Relaxed surfaces of RuZn3 (I4/mmm)

Miller indices refer to the conventional cell with roughly a = 3.8 Å, c = 15.5 Å. A slab's termination, or an adsorbate's site, needn't be the most stable one. Unless it was free, the lattice is the bulk crystal's, which may come from another functional.

A (114) slab with H2O added as an adsorbate (H2ORu16Zn48), relaxed in RPBE with the first 32 atoms held:
67
Lattice="2.702 9.5355 0 -10.8079 0 0 0 0 21.2421" pbc="T T F"
Zn -8.106 1.67 5.91
Zn -2.702 1.67 5.91
Zn -8.106 6.322 5.888
Zn -2.702 6.322 5.888
Zn -6.766 8.719 5.872
Zn -4.041 8.719 5.872
Zn -1.363 8.719 5.872
Zn 1.363 8.719 5.872
Zn -9.54 3.964 6.004
Zn -6.672 3.964 6.004
Zn -4.136 3.964 6.004
Zn -1.268 3.964 6.004
Ru -5.404 1.517 6.206
Ru 0 1.517 6.206
Ru -5.404 6.397 6.29
Ru 0 6.397 6.29
Ru -8.106 0.013 8.118
Ru -2.702 0.013 8.118
Zn -5.404 0.08 8.307
Zn 0 0.08 8.307
Zn -9.435 2.45 8.275
Zn -6.776 2.45 8.275
Zn -4.031 2.45 8.275
Zn -1.372 2.45 8.275
Zn -5.404 4.767 8.317
Zn 0 4.767 8.317
Ru -8.106 4.952 8.296
Ru -2.702 4.952 8.296
Zn -6.772 7.253 8.258
Zn -4.036 7.253 8.258
Zn -1.368 7.253 8.258
Zn 1.368 7.253 8.258
Zn -8.104 3.334 10.432
Ru -8.111 8.001 10.446
Ru -2.698 8.005 10.441
Zn -5.405 8.187 10.421
Zn 0 8.182 10.408
Zn -9.482 0.962 10.459
Zn -6.729 0.963 10.459
Zn -4.056 0.983 10.496
Zn -1.347 0.982 10.497
Zn -2.7 3.317 10.456
Zn -6.773 5.699 10.483
Zn -4.034 5.702 10.477
Zn -1.37 5.697 10.474
Zn 1.372 5.693 10.48
Ru -5.404 3.408 10.637
Ru 0.004 3.406 10.638
Ru 0.004 6.557 12.44
Ru -8.107 1.899 12.532
Ru -5.406 6.559 12.45
Ru -2.704 1.928 12.635
Zn -6.671 8.985 12.734
Zn -4.14 8.987 12.733
Zn -1.274 8.96 12.711
Zn 1.274 8.959 12.716
Zn -5.428 1.739 12.802
Zn 0.022 1.74 12.802
Zn -4.057 4.264 12.844
Zn -1.345 4.265 12.845
Zn -9.438 4.238 12.879
Zn -6.773 4.235 12.876
Zn -8.102 6.628 12.863
Zn -2.704 6.634 12.856
O -2.71 1.983 15.193
H -3.464 1.382 15.326
H -1.93 1.418 15.334

A (114) slab with H2O added as an adsorbate (H2ORu16Zn48), relaxed in RPBE with the first 32 atoms held:
67
Lattice="2.702 9.5355 0 -10.8079 0 0 0 0 21.2421" pbc="T T F"
Zn -8.106 1.67 5.91
Zn -2.702 1.67 5.91
Zn -8.106 6.322 5.888
Zn -2.702 6.322 5.888
Zn -6.766 8.719 5.872
Zn -4.041 8.719 5.872
Zn -1.363 8.719 5.872
Zn 1.363 8.719 5.872
Zn -9.54 3.964 6.004
Zn -6.672 3.964 6.004
Zn -4.136 3.964 6.004
Zn -1.268 3.964 6.004
Ru -5.404 1.517 6.206
Ru 0 1.517 6.206
Ru -5.404 6.397 6.29
Ru 0 6.397 6.29
Ru -8.106 0.013 8.118
Ru -2.702 0.013 8.118
Zn -5.404 0.08 8.307
Zn 0 0.08 8.307
Zn -9.435 2.45 8.275
Zn -6.776 2.45 8.275
Zn -4.031 2.45 8.275
Zn -1.372 2.45 8.275
Zn -5.404 4.767 8.317
Zn 0 4.767 8.317
Ru -8.106 4.952 8.296
Ru -2.702 4.952 8.296
Zn -6.772 7.253 8.258
Zn -4.036 7.253 8.258
Zn -1.368 7.253 8.258
Zn 1.368 7.253 8.258
Zn -8.104 3.333 10.433
Zn -2.701 3.333 10.433
Ru -2.703 8.001 10.442
Zn -5.405 8.186 10.428
Zn -0.002 8.183 10.423
Zn -9.479 0.962 10.474
Zn -6.731 0.965 10.469
Zn -4.075 0.967 10.468
Zn -1.33 0.967 10.463
Zn -6.77 5.697 10.48
Zn -4.032 5.696 10.481
Zn -1.368 5.7 10.485
Zn 1.369 5.697 10.482
Ru -8.105 8.001 10.461
Ru -5.402 3.402 10.62
Ru 0.001 3.404 10.616
Ru -5.399 6.549 12.447
Ru -8.105 1.903 12.536
Ru -2.698 1.899 12.535
Ru 0.005 6.553 12.452
Zn -4.134 8.982 12.739
Zn -1.271 8.989 12.737
Zn 1.263 8.99 12.729
Zn -5.404 1.747 12.83
Zn 0.002 1.755 12.824
Zn -8.101 6.614 12.845
Zn -6.666 8.986 12.774
Zn -9.445 4.228 12.868
Zn -6.759 4.232 12.869
Zn -4.039 4.232 12.869
Zn -1.361 4.233 12.868
Zn -2.703 6.63 12.854
H -6.381 7.87 15.564
O -7.079 8.534 15.7
H -6.59 9.339 15.938

A (114) slab with NH3 added as an adsorbate (H3NRu16Zn48), relaxed in RPBE with the first 32 atoms held:
68
Lattice="2.702 9.5355 0 -10.8079 0 0 0 0 21.2421" pbc="T T F"
Zn -8.106 1.67 5.91
Zn -2.702 1.67 5.91
Zn -8.106 6.322 5.888
Zn -2.702 6.322 5.888
Zn -6.766 8.719 5.872
Zn -4.041 8.719 5.872
Zn -1.363 8.719 5.872
Zn 1.363 8.719 5.872
Zn -9.54 3.964 6.004
Zn -6.672 3.964 6.004
Zn -4.136 3.964 6.004
Zn -1.268 3.964 6.004
Ru -5.404 1.517 6.206
Ru 0 1.517 6.206
Ru -5.404 6.397 6.29
Ru 0 6.397 6.29
Ru -8.106 0.013 8.118
Ru -2.702 0.013 8.118
Zn -5.404 0.08 8.307
Zn 0 0.08 8.307
Zn -9.435 2.45 8.275
Zn -6.776 2.45 8.275
Zn -4.031 2.45 8.275
Zn -1.372 2.45 8.275
Zn -5.404 4.767 8.317
Zn 0 4.767 8.317
Ru -8.106 4.952 8.296
Ru -2.702 4.952 8.296
Zn -6.772 7.253 8.258
Zn -4.036 7.253 8.258
Zn -1.368 7.253 8.258
Zn 1.368 7.253 8.258
Zn -8.104 3.335 10.433
Ru -8.11 8.001 10.449
Ru -2.697 8.009 10.441
Zn -5.404 8.19 10.419
Zn 0.001 8.181 10.399
Zn -9.483 0.963 10.458
Zn -6.726 0.965 10.457
Zn -4.049 0.99 10.509
Zn -1.353 0.989 10.509
Zn -2.7 3.311 10.468
Zn -6.772 5.699 10.483
Zn -4.031 5.703 10.477
Zn -1.372 5.696 10.473
Zn 1.373 5.692 10.478
Ru -5.4 3.409 10.636
Ru -0.001 3.406 10.638
Ru -5.404 6.563 12.449
Ru 0.005 6.559 12.435
Ru -8.105 1.903 12.532
Ru -2.702 1.946 12.709
Zn -6.669 8.99 12.732
Zn -4.141 8.992 12.73
Zn -1.27 8.957 12.695
Zn 1.275 8.955 12.701
Zn -5.429 1.748 12.802
Zn 0.028 1.747 12.8
Zn -4.059 4.276 12.839
Zn -1.341 4.276 12.844
Zn -9.437 4.242 12.88
Zn -6.771 4.239 12.878
Zn -8.101 6.629 12.866
Zn -2.704 6.644 12.86
N -2.7 1.933 15
H -2.788 0.961 15.3
H -1.837 2.301 15.402
H -3.476 2.453 15.411

A (114) slab with NH3 added as an adsorbate (H3NRu16Zn48), relaxed in RPBE with the first 32 atoms held:
68
Lattice="2.702 9.5355 0 -10.8079 0 0 0 0 21.2421" pbc="T T F"
Zn -8.106 1.67 5.91
Zn -2.702 1.67 5.91
Zn -8.106 6.322 5.888
Zn -2.702 6.322 5.888
Zn -6.766 8.719 5.872
Zn -4.041 8.719 5.872
Zn -1.363 8.719 5.872
Zn 1.363 8.719 5.872
Zn -9.54 3.964 6.004
Zn -6.672 3.964 6.004
Zn -4.136 3.964 6.004
Zn -1.268 3.964 6.004
Ru -5.404 1.517 6.206
Ru 0 1.517 6.206
Ru -5.404 6.397 6.29
Ru 0 6.397 6.29
Ru -8.106 0.013 8.118
Ru -2.702 0.013 8.118
Zn -5.404 0.08 8.307
Zn 0 0.08 8.307
Zn -9.435 2.45 8.275
Zn -6.776 2.45 8.275
Zn -4.031 2.45 8.275
Zn -1.372 2.45 8.275
Zn -5.404 4.767 8.317
Zn 0 4.767 8.317
Ru -8.106 4.952 8.296
Ru -2.702 4.952 8.296
Zn -6.772 7.253 8.258
Zn -4.036 7.253 8.258
Zn -1.368 7.253 8.258
Zn 1.368 7.253 8.258
Zn -8.102 3.338 10.427
Zn -2.701 3.337 10.431
Ru -2.702 8.008 10.437
Zn -5.4 8.182 10.416
Zn -0.003 8.182 10.416
Zn -9.474 0.975 10.456
Zn -6.73 0.967 10.468
Zn -4.075 0.965 10.469
Zn -1.332 0.974 10.455
Zn -6.774 5.702 10.498
Zn -4.031 5.699 10.481
Zn -1.37 5.699 10.48
Zn 1.374 5.701 10.497
Ru -8.105 7.989 10.494
Ru -5.401 3.402 10.614
Ru 0.001 3.402 10.61
Ru -5.384 6.562 12.447
Ru -0.015 6.558 12.446
Ru -8.105 1.912 12.532
Ru -2.702 1.909 12.534
Zn -6.664 9.014 12.68
Zn -4.131 8.995 12.737
Zn -1.269 8.992 12.739
Zn 1.262 9.011 12.683
Zn -5.402 1.755 12.834
Zn 0 1.765 12.832
Zn -9.445 4.239 12.847
Zn -6.759 4.24 12.846
Zn -2.699 6.636 12.847
Zn -4.04 4.236 12.869
Zn -1.361 4.235 12.867
Zn -8.103 6.655 13.041
N -8.117 6.924 15.348
H 1.77 7.211 15.688
H -7.427 7.6 15.685
H -7.895 6.021 15.774
